Relaxed crystal structures

Mg2Zr4VN8 (I4/mmm), relaxed in r2SCAN:
{"group": "I4/mmm", "cell": {"a": 6.365, "c": 8.684}, "sites": [["V", "2a", 0, 0, 0], ["Mg", "4c", 0, 0.5, 0], ["Zr", "8f", 0.25, 0.25, 0.25], ["N", "4d", 0, 0.5, 0.25], ["N", "4e", 0, 0, 0.2399], ["N", "8h", 0.2224, 0.2224, 0]]}

ZrCrAl (Cmcm), relaxed in r2SCAN:
{"group": "Cmcm", "cell": {"a": 5.22, "b": 9.277, "c": 8.694}, "sites": [["Zr", "8f", 0, 0.3318, 0.0597], ["Al", "4a", 0, 0, 0], ["Al", "4c", 0, 0.8276, 0.25], ["Cr", "8g", 0.2444, 0.5838, 0.25]]}

Na11Zr8Ti2S24 (C2/m), relaxed in PBEsol:
{"group": "C2/m", "cell": {"a": 12.688, "b": 22.162, "c": 7.922, "beta": 122.13}, "sites": [["Ti", "4e", 0.25, 0.25, 0], ["Zr", "4g", 0, 0.1663, 0], ["Zr", "4g", 0, 0.3332, 0], ["Zr", "8j", 0.2486, 0.0834, -0.0016], ["Na", "2a", 0, 0, 0], ["Na", "2b", 0, 0.5, 0], ["Na", "2d", 0, 0.5, 0.5], ["Na", "4h", 0, 0.1701, 0.5], ["Na", "4h", 0, 0.3282, 0.5], ["Na", "8j", 0.2441, 0.0843, 0.5007], ["S", "4i", 0.2525, 0, 0.2263], ["S", "4i", 0.7557, 0, 0.2221], ["S", "8j", 0.2382, 0.1704, 0.213], ["S", "8j", 0.2379, 0.3298, 0.2116], ["S", "8j", 0.4882, 0.0905, 0.2257], ["S", "8j", 0.4808, 0.2498, 0.2098], ["S", "8j", 0.4857, 0.4092, 0.2214]]}

ZrMnBe (Cmcm), relaxed in r2SCAN:
{"group": "Cmcm", "cell": {"a": 5.024, "b": 8.639, "c": 8.177}, "sites": [["Zr", "8f", 0, 0.3265, 0.0562], ["Be", "4a", 0, 0, 0], ["Be", "4c", 0, 0.828, 0.25], ["Mn", "8g", 0.251, 0.5796, 0.25]]}

ZrMnBe (Cmcm), no spin, relaxed in r2SCAN:
{"group": "Cmcm", "cell": {"a": 4.744, "b": 8.53, "c": 7.978}, "sites": [["Zr", "8f", 0, 0.3356, 0.0651], ["Be", "4a", 0, 0, 0], ["Be", "4c", 0, 0.8349, 0.25], ["Mn", "8g", 0.2349, 0.5807, 0.25]]}

Zr5Mn5Si5H3 (Pmmn), relaxed in r2SCAN:
{"group": "Pmmn", "origin": 2, "cell": {"a": 18.524, "b": 3.707, "c": 7.004}, "sites": [["Zr", "2a", 0.25, 0.25, 0.146], ["Zr", "4f", 0.0494, 0.25, 0.1493], ["Zr", "4f", 0.6498, 0.25, 0.1511], ["Si", "2a", 0.25, 0.25, 0.7188], ["Si", "4f", 0.0515, 0.25, 0.7132], ["Si", "4f", 0.6501, 0.25, 0.7237], ["Mn", "2b", 0.25, 0.75, 0.4976], ["Mn", "4f", 0.1509, 0.25, 0.4965], ["Mn", "4f", 0.5504, 0.25, 0.5023], ["H", "2b", 0.25, 0.75, -0.0025], ["H", "4f", 0.5491, 0.25, -0.0002]]}

Zr10Fe10Si10H9 (P-4), relaxed in r2SCAN:
{"group": "P-4", "cell": {"a": 8.267, "c": 7.054}, "sites": [["Zr", "4h", 0.1006, 0.2015, 0.1446], ["Zr", "4h", 0.3006, 0.5999, 0.1471], ["Zr", "2g", 0, 0.5, 0.8535], ["Si", "4h", 0.0978, 0.1961, 0.7229], ["Si", "4h", 0.2999, 0.6008, 0.7141], ["Si", "2g", 0, 0.5, 0.2865], ["Fe", "1b", 0, 0, 0.5], ["Fe", "1d", 0.5, 0.5, 0.5], ["Fe", "4h", 0.3984, 0.8015, 0.4972], ["Fe", "4h", 0.297, 0.0993, 0.5], ["H", "1c", 0.5, 0.5, 0], ["H", "4h", 0.4001, 0.7998, 0.0014], ["H", "4h", 0.3022, 0.101, -0.0002]]}

Zr10Fe10Si10H9 (P-4), relaxed in PBEsol:
{"group": "P-4", "cell": {"a": 8.361, "c": 6.561}, "sites": [["Zr", "4h", 0.1029, 0.2043, 0.1683], ["Zr", "4h", 0.2998, 0.599, 0.1704], ["Zr", "2g", 0, 0.5, 0.8311], ["Si", "4h", 0.099, 0.1972, 0.6958], ["Si", "4h", 0.2993, 0.5996, 0.6837], ["Si", "2g", 0, 0.5, 0.3163], ["Fe", "1b", 0, 0, 0.5], ["Fe", "1d", 0.5, 0.5, 0.5], ["Fe", "4h", 0.3974, 0.8014, 0.4982], ["Fe", "4h", 0.2974, 0.0987, 0.4998], ["H", "1c", 0.5, 0.5, 0], ["H", "4h", 0.4014, 0.7992, 0.0005], ["H", "4h", 0.301, 0.1001, -0.0008]]}

Zr5Cr5P5H3 (Pmmn), relaxed in r2SCAN:
{"group": "Pmmn", "origin": 2, "cell": {"a": 18.236, "b": 3.642, "c": 7.207}, "sites": [["Zr", "2a", 0.25, 0.25, 0.1517], ["Zr", "4f", 0.048, 0.25, 0.1579], ["Zr", "4f", 0.6496, 0.25, 0.1567], ["P", "2a", 0.25, 0.25, 0.7223], ["P", "4f", 0.0521, 0.25, 0.7131], ["P", "4f", 0.6499, 0.25, 0.7255], ["Cr", "2b", 0.25, 0.75, 0.4981], ["Cr", "4f", 0.1514, 0.25, 0.4966], ["Cr", "4f", 0.5505, 0.25, 0.503], ["H", "2b", 0.25, 0.75, -0.0022], ["H", "4f", 0.5485, 0.25, -0.0005]]}

ZrFeSiH (P4/mmm), relaxed in r2SCAN:
{"group": "P4/mmm", "cell": {"a": 3.65, "c": 14.775}, "sites": [["Zr", "1a", 0, 0, 0], ["Si", "2h", 0.5, 0.5, 0.078], ["Fe", "4i", 0, 0.5, 0.1801], ["Si", "2g", 0, 0, 0.285], ["Zr", "2h", 0.5, 0.5, 0.3492], ["H", "4i", 0, 0.5, 0.4289], ["Zr", "1b", 0, 0, 0.5]]}

Zr2Cr3Si3H (P4/nmm), relaxed in r2SCAN:
{"group": "P4/nmm", "origin": 2, "cell": {"a": 3.792, "c": 17.755}, "sites": [["H", "2a", 0.75, 0.25, 0], ["Zr", "2c", 0.25, 0.25, 0.0603], ["Zr", "2c", 0.25, 0.25, 0.6478], ["Si", "2c", 0.25, 0.25, 0.8876], ["Si", "2c", 0.25, 0.25, 0.2864], ["Si", "2c", 0.25, 0.25, 0.4158], ["Cr", "4f", 0.75, 0.25, 0.2018], ["Cr", "2b", 0.75, 0.25, 0.5]]}

Zr10Co10Ga10H9 (P-4), relaxed in r2SCAN:
{"group": "P-4", "cell": {"a": 8.567, "c": 6.695}, "sites": [["Zr", "4h", 0.1033, 0.2049, 0.1736], ["Zr", "4h", 0.2991, 0.5996, 0.1705], ["Zr", "2g", 0, 0.5, 0.8307], ["Ga", "4h", 0.099, 0.1971, 0.7119], ["Ga", "4h", 0.2997, 0.5983, 0.7019], ["Ga", "2g", 0, 0.5, 0.2995], ["Co", "1b", 0, 0, 0.5], ["Co", "1d", 0.5, 0.5, 0.5], ["Co", "4h", 0.3968, 0.8007, 0.4987], ["Co", "4h", 0.2984, 0.0992, 0.4995], ["H", "1c", 0.5, 0.5, 0], ["H", "4h", 0.4012, 0.7997, -0.0005], ["H", "4h", 0.3024, 0.1004, -0.0004]]}
